Relaxed point defects in La2O2Te (I4/mmm)

Each is one defect in a periodic cell, named by the atoms that it adds and removes. Nearby atoms may have rearranged, and its site needn't be the most stable one. Unless it was free, the lattice is the bulk crystal's, which may come from another functional.

Sr in place of one La atom (La23O24SrTe12, charge +1), loosely relaxed in r2SCAN:
60
Lattice="8.2624 -8.2624 0 10.328 2.0656 -6.5783 10.328 2.0656 6.5783" pbc="T T T"
La 16.332 -3.938 -4.766
La 12.389 0.003 -4.466
O 12.418 -6.174 -3.257
O 17.011 -5.697 -3.33
O 18.105 -4.611 -3.335
O 14.451 -4.127 -3.339
O 20.502 -2.218 -3.287
O 12.399 -2.079 -3.286
O 16.516 -2.062 -3.338
O 10.333 -0.071 -3.304
O 14.472 -0.008 -3.276
O 18.565 -0.033 -3.25
O 6.346 0.157 -3.284
O 12.468 2.06 -3.306
La 10.316 -6.201 -2.097
La 14.439 -6.099 -2.065
La 10.333 -2.077 -2.088
La 14.445 -2.054 -2.093
La 18.495 -2.051 -2.063
La 22.677 -2.106 -2.113
La 6.237 -2.016 -2.118
La 14.47 2.058 -2.084
La 18.592 2.074 -2.095
Sr 10.515 1.878 -1.77
Te 12.363 -4.163 0.011
Te 8.241 -4.147 0.011
Te 16.49 -4.095 0.013
Te 20.652 -4.142 -0.013
Te 24.803 -4.109 0.018
Te 4.146 0.025 -0.029
Te 8.269 0.003 -0.002
Te 16.545 0.04 0.011
Te 20.637 -0.03 -0.031
Te 12.47 -0.086 0.068
La 10.344 -6.329 2.071
La 14.46 -6.191 2.087
La 10.289 -2.112 2.117
La 14.457 -2.066 2.116
La 18.577 -2.075 2.091
La 22.673 -2.054 2.079
La 6.185 -2.021 2.081
La 10.331 2.058 2.112
La 14.5 2.103 2.113
La 18.72 2.051 2.067
O 12.377 -6.206 3.261
O 16.525 -6.197 3.286
O 14.437 -4.137 3.297
O 18.584 -4.136 3.28
O 12.349 -2.109 3.298
O 20.644 -2.067 3.294
O 16.526 -2.044 3.308
O 6.196 0.007 3.29
O 10.318 -0.024 3.27
O 14.499 0.045 3.285
O 18.598 0.02 3.252
O 12.412 2.072 3.275
La 16.521 -4.129 4.448
La 12.388 0.006 4.455
Te 14.383 -1.994 6.508
Te 10.34 2.051 6.537
